Relaxed crystal structures

AuSb (Fm-3m), relaxed in r2SCAN:
{"group": "Fm-3m", "cell": {"a": 5.702}, "sites": [["Au", "4a", 0, 0, 0], ["Sb", "4b", 0.5, 0.5, 0.5]]}

PdH (Fm-3m), relaxed in PBE:
{"group": "Fm-3m", "cell": {"a": 4.132}, "sites": [["Pd", "4a", 0, 0, 0], ["H", "4b", 0.5, 0.5, 0.5]]}

TcH (Fm-3m), relaxed in r2SCAN:
{"group": "Fm-3m", "cell": {"a": 4}, "sites": [["Tc", "4a", 0, 0, 0], ["H", "4b", 0.5, 0.5, 0.5]]}

ZrP (Fm-3m), relaxed in PBE:
{"group": "Fm-3m", "cell": {"a": 5.288}, "sites": [["Zr", "4a", 0, 0, 0], ["P", "4b", 0.5, 0.5, 0.5]]}
